Relaxed structures: Rh(001) on Sr-ended SrZrO3(010) (orthorhombic perovskite structure)

The metal film is strained to fit the substrate, and the learned potential PET-MAD placed it. DFT then relaxed the substrate's upper half and the film's two nearest planes, with the rest of the film rigid.

The interface (24 O, 36 Rh, 8 Sr and 8 Zr atoms), relaxed in r2SCAN+rVV10:
76
Lattice="5.7761 5.8243 0 -5.7761 5.8243 0 0 0 25.264" pbc="T T F"
O 1.296 4.221 5.501
O -4.184 7.133 5.5
O 1.592 7.133 5.5
O 1.295 10.045 5.501
Zr 2.826 2.943 5.811
Zr -5.714 5.855 5.811
Zr 0.062 5.855 5.811
Zr 2.826 8.767 5.811
O -1.344 1.547 6.087
O -1.545 4.459 6.087
O 4.231 4.459 6.087
O -1.344 7.371 6.087
O 2.453 2.802 7.75
Sr -0.039 3.093 7.75
O -5.341 5.714 7.75
O 0.435 5.714 7.75
Sr -2.849 6.005 7.75
Sr 2.927 6.005 7.75
O 2.453 8.626 7.75
Sr -0.039 8.917 7.75
O -1.277 1.628 9.49
O -1.66 4.569 9.503
O 4.175 4.532 9.661
O -1.252 7.466 9.664
Zr 0.028 0.031 9.848
Zr -2.888 2.913 9.839
Zr 2.85 2.91 9.826
Zr 0.014 5.796 9.822
O 1.238 4.16 9.88
O -4.087 7.038 9.985
O 1.599 7.113 10.126
O 1.249 10.002 10.144
Sr 0.045 2.866 11.626
Sr -2.819 5.646 11.654
Sr 2.952 5.74 11.677
Sr -0.105 8.604 11.651
O -0.277 0.324 11.883
O -2.426 2.989 11.857
O 2.847 3.024 11.903
O -0.242 5.548 11.871
Rh -0.001 0.778 13.947
Rh -2.127 2.923 13.945
Rh 2.14 2.917 13.935
Rh 0.005 5.059 13.934
Rh -3.895 4.831 14.308
Rh 3.891 4.824 14.331
Rh -1.896 6.838 14.308
Rh 1.891 6.837 14.298
Rh 0.01 8.749 14.425
Rh -0.004 2.929 15.812
Rh -1.872 4.809 15.924
Rh 1.855 4.803 15.912
Rh -3.923 6.874 15.909
Rh 3.907 6.865 15.924
Rh 2.002 8.744 16.048
Rh 0.001 6.74 16.051
Rh -1.978 8.74 16.062
Rh 0.004 10.75 16.066
Rh 0.002 0.979 17.839
Rh -1.923 2.92 17.839
Rh 1.928 2.92 17.839
Rh -3.848 4.862 17.839
Rh 0.002 4.862 17.839
Rh 3.853 4.862 17.839
Rh -1.923 6.803 17.839
Rh 1.928 6.803 17.839
Rh 0.002 8.745 17.839
Rh 0.002 2.92 19.734
Rh -1.923 4.862 19.734
Rh 1.928 4.862 19.734
Rh -3.848 6.803 19.734
Rh 0.002 6.803 19.734
Rh 3.853 6.803 19.734
Rh -1.923 8.745 19.734
Rh 1.928 8.745 19.734
Rh 0.002 10.686 19.734

The substrate's slab alone (24 O, 8 Sr and 8 Zr atoms), relaxed in r2SCAN+rVV10:
40
Lattice="5.7761 5.8243 0 -5.7761 5.8243 0 0 0 25.264" pbc="T T F"
O 1.296 4.221 5.501
O -4.184 7.133 5.5
O 1.592 7.133 5.5
O 1.295 10.045 5.501
Zr 2.826 2.943 5.811
Zr -5.714 5.855 5.811
Zr 0.062 5.855 5.811
Zr 2.826 8.767 5.811
O -1.344 1.547 6.087
O -1.545 4.459 6.087
O 4.231 4.459 6.087
O -1.344 7.371 6.087
O 2.453 2.802 7.75
Sr -0.039 3.093 7.75
O -5.341 5.714 7.75
O 0.435 5.714 7.75
Sr -2.849 6.005 7.75
Sr 2.927 6.005 7.75
O 2.453 8.626 7.75
Sr -0.039 8.917 7.75
O -1.167 1.727 9.578
O -1.716 4.639 9.578
O 4.06 4.639 9.578
O -1.167 7.551 9.578
Zr 0.02 5.793 9.861
Zr -2.905 8.706 9.861
Zr 2.871 8.706 9.861
Zr 0.02 11.617 9.861
O 1.153 4.065 10.102
O -4.036 6.976 10.101
O 1.74 6.976 10.101
O 1.153 9.889 10.102
Sr -0.121 2.667 11.699
Sr -2.765 5.579 11.7
Sr 3.011 5.579 11.7
Sr -0.121 8.491 11.699
O -2.522 3.07 11.854
O -0.36 5.982 11.855
O 5.416 5.982 11.855
O -2.522 8.894 11.854

The strained film alone (36 Rh atoms), relaxed in r2SCAN+rVV10:
36
Lattice="5.7761 5.8243 0 -5.7761 5.8243 0 0 0 25.264" pbc="T T F"
Rh 0.138 1.851 14.194
Rh -1.788 3.792 14.194
Rh 2.063 3.792 14.194
Rh -3.713 5.734 14.194
Rh 0.138 5.734 14.194
Rh 3.989 5.734 14.194
Rh -1.787 7.675 14.194
Rh 2.063 7.675 14.194
Rh 0.138 9.617 14.194
Rh -1.79 1.851 15.969
Rh -3.716 3.792 15.969
Rh 0.135 3.792 15.969
Rh -5.641 5.734 15.969
Rh -1.79 5.734 15.969
Rh 2.06 5.734 15.969
Rh -3.716 7.675 15.969
Rh 0.135 7.675 15.969
Rh -1.79 9.617 15.969
Rh 0.135 1.851 17.826
Rh -1.79 3.793 17.826
Rh 2.061 3.793 17.826
Rh -3.715 5.734 17.826
Rh 0.135 5.734 17.826
Rh 3.986 5.734 17.826
Rh -1.79 7.675 17.826
Rh 2.061 7.675 17.826
Rh 0.135 9.617 17.826
Rh -1.79 1.851 19.72
Rh -3.715 3.792 19.72
Rh 0.135 3.792 19.72
Rh -5.641 5.734 19.72
Rh -1.79 5.734 19.72
Rh 2.061 5.734 19.72
Rh -3.715 7.675 19.72
Rh 0.135 7.675 19.72
Rh -1.79 9.617 19.72
